Relaxed structures from a DFT study of Hf(NH3)Cl2 adsorbed on Hf/N-terminated HfN(100)

They can include metastable forms and reference structures, such as a clean host or a free molecule. Learned potentials proposed many of the starting structures, and made any amorphous part.

A slab (Cl2H3Hf41N41), relaxed in rev-vdW-DF2 with the first 40 atoms held:
87
Lattice="10.1277 0 0 0 10.1277 0 0 0 25" pbc="T T F"
N 0.01 0 6
Hf 5.074 0 6
N 3.048 1.013 6
Hf 8.112 1.013 6
Hf 1.023 2.026 6
N 6.087 2.026 6
Hf 4.061 3.038 6
N 9.125 3.038 6
N 2.035 4.051 6
Hf 7.099 4.051 6
Hf 0.01 5.064 6
N 5.074 5.064 6
Hf 3.048 6.077 6
N 8.112 6.077 6
N 1.023 7.089 6
Hf 6.087 7.089 6
N 4.061 8.102 6
Hf 9.125 8.102 6
Hf 2.035 9.115 6
N 7.099 9.115 6
Hf 0.01 0 8.265
N 5.074 0 8.265
Hf 3.048 1.013 8.265
N 8.112 1.013 8.265
N 1.023 2.026 8.265
Hf 6.087 2.026 8.265
N 4.061 3.038 8.265
Hf 9.125 3.038 8.265
Hf 2.035 4.051 8.265
N 7.099 4.051 8.265
N 0.01 5.064 8.265
Hf 5.074 5.064 8.265
N 3.048 6.077 8.265
Hf 8.112 6.077 8.265
Hf 1.023 7.089 8.265
N 6.087 7.089 8.265
Hf 4.061 8.102 8.265
N 9.125 8.102 8.265
N 2.035 9.115 8.265
Hf 7.099 9.115 8.265
Hf 8.112 1.013 10.524
Hf 1.029 2.035 10.518
Hf 4.053 3.061 10.52
Hf 7.085 4.056 10.518
Hf 0.037 5.068 10.519
Hf 6.059 7.085 10.519
Hf 9.139 8.098 10.518
Hf 2.043 9.092 10.52
Hf 5.067 10.118 10.518
N 0.017 0 10.556
N 3.048 1.013 10.567
N 6.08 2.025 10.556
N 9.124 3.046 10.561
N 2.04 4.052 10.579
N 5.073 5.066 10.557
Hf 3.048 6.077 10.644
N 8.112 6.077 10.558
N 1.023 7.087 10.557
N 4.057 8.101 10.579
N 7.1 9.107 10.561
Hf 0.004 0.006 12.698
Hf 3.048 1.013 12.709
Hf 6.092 2.019 12.698
Hf 9.116 3.027 12.703
Hf 8.112 6.077 12.691
Hf 7.109 9.127 12.703
N 4.07 3.006 12.793
Hf 2.016 4.015 12.827
N 7.126 4.04 12.799
Hf 5.101 5.048 12.809
N 10.104 5.05 12.79
N 3.048 6.077 12.825
Hf 0.995 7.105 12.809
N 6.12 7.104 12.789
Hf 4.081 8.138 12.828
N 9.099 8.113 12.799
N 2.026 9.147 12.792
N 5.077 0.009 12.857
N 8.112 1.013 12.854
N 1.02 2.016 12.856
Hf 3.048 6.076 14.976
Cl 5.248 4.991 15.437
Cl 0.857 7.18 15.436
N 3.055 6.108 17.368
H 3.438 7.018 17.655
H 3.647 5.382 17.781
H 2.115 6.033 17.769

A slab (Cl2H3Hf41N41), relaxed in rev-vdW-DF2 with the first 40 atoms held:
87
Lattice="10.1277 0 0 0 10.1277 0 0 0 25" pbc="T T F"
N 0.01 0 6
Hf 5.074 0 6
N 3.048 1.013 6
Hf 8.112 1.013 6
Hf 1.023 2.026 6
N 6.087 2.026 6
Hf 4.061 3.038 6
N 9.125 3.038 6
N 2.035 4.051 6
Hf 7.099 4.051 6
Hf 0.01 5.064 6
N 5.074 5.064 6
Hf 3.048 6.077 6
N 8.112 6.077 6
N 1.023 7.089 6
Hf 6.087 7.089 6
N 4.061 8.102 6
Hf 9.125 8.102 6
Hf 2.035 9.115 6
N 7.099 9.115 6
Hf 0.01 0 8.265
N 5.074 0 8.265
Hf 3.048 1.013 8.265
N 8.112 1.013 8.265
N 1.023 2.026 8.265
Hf 6.087 2.026 8.265
N 4.061 3.038 8.265
Hf 9.125 3.038 8.265
Hf 2.035 4.051 8.265
N 7.099 4.051 8.265
N 0.01 5.064 8.265
Hf 5.074 5.064 8.265
N 3.048 6.077 8.265
Hf 8.112 6.077 8.265
Hf 1.023 7.089 8.265
N 6.087 7.089 8.265
Hf 4.061 8.102 8.265
N 9.125 8.102 8.265
N 2.035 9.115 8.265
Hf 7.099 9.115 8.265
Hf 8.107 1.002 10.517
Hf 1.017 2.031 10.522
Hf 4.07 3.055 10.522
Hf 7.096 4.079 10.521
Hf 0 5.07 10.52
Hf 3.079 6.083 10.522
Hf 9.1 8.096 10.512
Hf 2.054 9.105 10.514
Hf 5.087 10.099 10.519
N 3.055 1.017 10.56
N 6.088 2.023 10.567
N 9.115 3.042 10.559
N 2.039 4.058 10.558
N 5.078 5.06 10.565
N 8.11 6.08 10.589
N 1.026 7.09 10.565
Hf 6.081 7.088 10.645
N 4.059 8.102 10.565
N 7.097 9.112 10.587
N 0.016 10.12 10.558
Hf 0.019 0.013 12.698
Hf 3.042 1.018 12.696
Hf 6.091 2.024 12.705
Hf 9.134 3.033 12.706
Hf 2.029 4.044 12.7
Hf 1.03 7.093 12.702
N 5.062 0.036 12.782
N 8.12 1.022 12.848
N 4.051 3.007 12.801
N 7.113 4.016 12.784
Hf 5.065 5.029 12.835
N 0.024 5.067 12.848
N 3.022 6.066 12.791
Hf 8.154 6.077 12.841
N 6.082 7.086 12.818
Hf 4.038 8.126 12.834
N 9.18 8.122 12.763
N 2.01 9.129 12.796
Hf 7.137 9.137 12.84
N 1.029 2.028 12.851
Hf 6.122 7.105 14.948
Cl 5.034 4.853 15.466
Cl 3.897 8.25 15.463
N 6.776 7.355 17.202
H 7.613 6.786 17.368
H 7.05 8.333 17.352
H 6.071 7.107 17.907
